Relaxed surfaces of CoIr4 (P63/mmc)

Miller indices refer to the conventional cell with roughly a = 2.7 Å, c = 21.6 Å. A slab's termination, or an adsorbate's site, needn't be the most stable one. Unless it was free, the lattice is the bulk crystal's, which may come from another functional.

A (0001) slab (2 Co and 8 Ir atoms, net moment 4.9 μB), relaxed in r2SCAN with the first 5 atoms held:
10
Lattice="2.6982 0 0 -1.3491 2.3367 0 0 0 33.7281" pbc="T T F"
Ir 0 0 5.931
Co 0 1.558 7.935
Ir 0 0 10.024
Ir 1.349 0.779 12.277
Ir 0 1.558 14.488
Ir 0 0 16.736
Co 1.349 0.779 18.792
Ir 0 0 20.859
Ir 0 1.558 23.102
Ir 1.349 0.779 25.28

A (0001) slab with H2O added as an adsorbate (14 Co, 2 H, 56 Ir and 1 O atoms, net moment 34.9 μB), relaxed in r2SCAN with the first 35 atoms held:
73
Lattice="-1.3491 7.0102 0 -6.7456 2.3367 0 0 0 33.7281" pbc="T T F"
Ir 0 0 5.931
Ir -4.047 2.337 5.931
Ir -1.349 2.337 5.931
Ir -5.396 4.673 5.931
Ir -2.698 4.673 5.931
Ir -6.746 7.01 5.931
Ir -4.047 7.01 5.931
Co -2.698 1.558 7.935
Co -6.746 3.895 7.935
Co -4.047 3.895 7.935
Co -1.349 3.895 7.935
Co -5.396 6.231 7.935
Co -2.698 6.231 7.935
Co -6.746 8.568 7.935
Ir 0 0 10.024
Ir -4.047 2.337 10.024
Ir -1.349 2.337 10.024
Ir -5.396 4.673 10.024
Ir -2.698 4.673 10.024
Ir -6.746 7.01 10.024
Ir -4.047 7.01 10.024
Ir -1.349 0.779 12.277
Ir -5.396 3.116 12.277
Ir -2.698 3.116 12.277
Ir -6.746 5.452 12.277
Ir -4.047 5.452 12.277
Ir -1.349 5.452 12.277
Ir -5.396 7.789 12.277
Ir -2.698 1.558 14.488
Ir -6.746 3.895 14.488
Ir -4.047 3.895 14.488
Ir -1.349 3.895 14.488
Ir -5.396 6.231 14.488
Ir -2.698 6.231 14.488
Ir -6.746 8.568 14.488
Ir 0 0.001 16.733
Ir -4.047 2.337 16.731
Ir -1.348 2.337 16.734
Ir -5.397 4.673 16.734
Ir -2.698 4.674 16.735
Ir -6.746 7.01 16.731
Ir -4.047 7.01 16.731
Co -1.352 0.777 18.791
Co -5.393 3.114 18.791
Co -2.7 3.113 18.789
Co -6.746 5.456 18.791
Co -4.049 5.455 18.789
Co -1.346 5.452 18.789
Co -5.397 7.789 18.792
Ir -2.698 4.673 20.846
Ir -0.002 0.001 20.853
Ir -4.047 2.337 20.863
Ir -1.347 2.337 20.855
Ir -5.396 4.671 20.853
Ir -6.747 7.011 20.863
Ir -4.046 7.009 20.863
Ir -2.7 1.555 23.114
Ir -6.744 3.894 23.079
Ir -4.046 3.891 23.088
Ir -1.346 3.895 23.089
Ir -5.397 6.234 23.116
Ir -2.7 6.232 23.092
Ir -6.739 8.566 23.121
Ir -1.334 0.777 25.27
Ir -5.403 3.131 25.268
Ir -2.695 3.13 25.271
Ir -6.756 5.441 25.271
Ir -4.038 5.441 25.272
Ir -1.366 5.45 25.269
Ir -5.404 7.793 25.322
O -5.326 7.752 27.597
H -3.115 1.162 27.746
H -5.176 6.805 27.745

A (0001) slab with NH3 added as an adsorbate (14 Co, 3 H, 56 Ir and 1 N atoms, net moment 35 μB), relaxed in r2SCAN with the first 35 atoms held:
74
Lattice="-1.3491 7.0102 0 -6.7456 2.3367 0 0 0 33.7281" pbc="T T F"
Ir 0 0 5.931
Ir -4.047 2.337 5.931
Ir -1.349 2.337 5.931
Ir -5.396 4.673 5.931
Ir -2.698 4.673 5.931
Ir -6.746 7.01 5.931
Ir -4.047 7.01 5.931
Co -2.698 1.558 7.935
Co -6.746 3.895 7.935
Co -4.047 3.895 7.935
Co -1.349 3.895 7.935
Co -5.396 6.231 7.935
Co -2.698 6.231 7.935
Co -6.746 8.568 7.935
Ir 0 0 10.024
Ir -4.047 2.337 10.024
Ir -1.349 2.337 10.024
Ir -5.396 4.673 10.024
Ir -2.698 4.673 10.024
Ir -6.746 7.01 10.024
Ir -4.047 7.01 10.024
Ir -1.349 0.779 12.277
Ir -5.396 3.116 12.277
Ir -2.698 3.116 12.277
Ir -6.746 5.452 12.277
Ir -4.047 5.452 12.277
Ir -1.349 5.452 12.277
Ir -5.396 7.789 12.277
Ir -2.698 1.558 14.488
Ir -6.746 3.895 14.488
Ir -4.047 3.895 14.488
Ir -1.349 3.895 14.488
Ir -5.396 6.231 14.488
Ir -2.698 6.231 14.488
Ir -6.746 8.568 14.488
Ir -0.001 0 16.731
Ir -4.047 2.336 16.731
Ir -1.35 2.338 16.734
Ir -5.396 4.674 16.731
Ir -2.697 4.673 16.734
Ir -6.747 7.009 16.734
Ir -4.048 7.01 16.735
Co -1.345 0.778 18.789
Co -5.397 3.115 18.792
Co -2.703 3.112 18.792
Co -6.741 5.449 18.792
Co -4.05 5.448 18.789
Co -1.35 5.457 18.792
Co -5.399 7.793 18.789
Ir -4.048 7.01 20.845
Ir -4.048 2.334 20.865
Ir -1.355 2.339 20.85
Ir -5.396 4.674 20.865
Ir -2.694 4.675 20.85
Ir -6.747 7.004 20.85
Ir -1.352 7.01 20.865
Ir -2.703 1.559 23.09
Ir -6.739 3.893 23.12
Ir -4.053 3.888 23.119
Ir -1.35 3.894 23.081
Ir -5.397 6.226 23.09
Ir -2.696 6.233 23.09
Ir -6.75 8.574 23.119
Ir -1.368 0.774 25.272
Ir -2.68 3.11 25.268
Ir -1.364 5.437 25.268
Ir -6.753 5.471 25.268
Ir -4.044 5.468 25.272
Ir -5.385 7.776 25.272
Ir -5.397 3.115 25.362
N -5.403 3.112 27.502
H -5.318 2.156 27.833
H -6.274 3.515 27.832
H -4.619 3.664 27.834
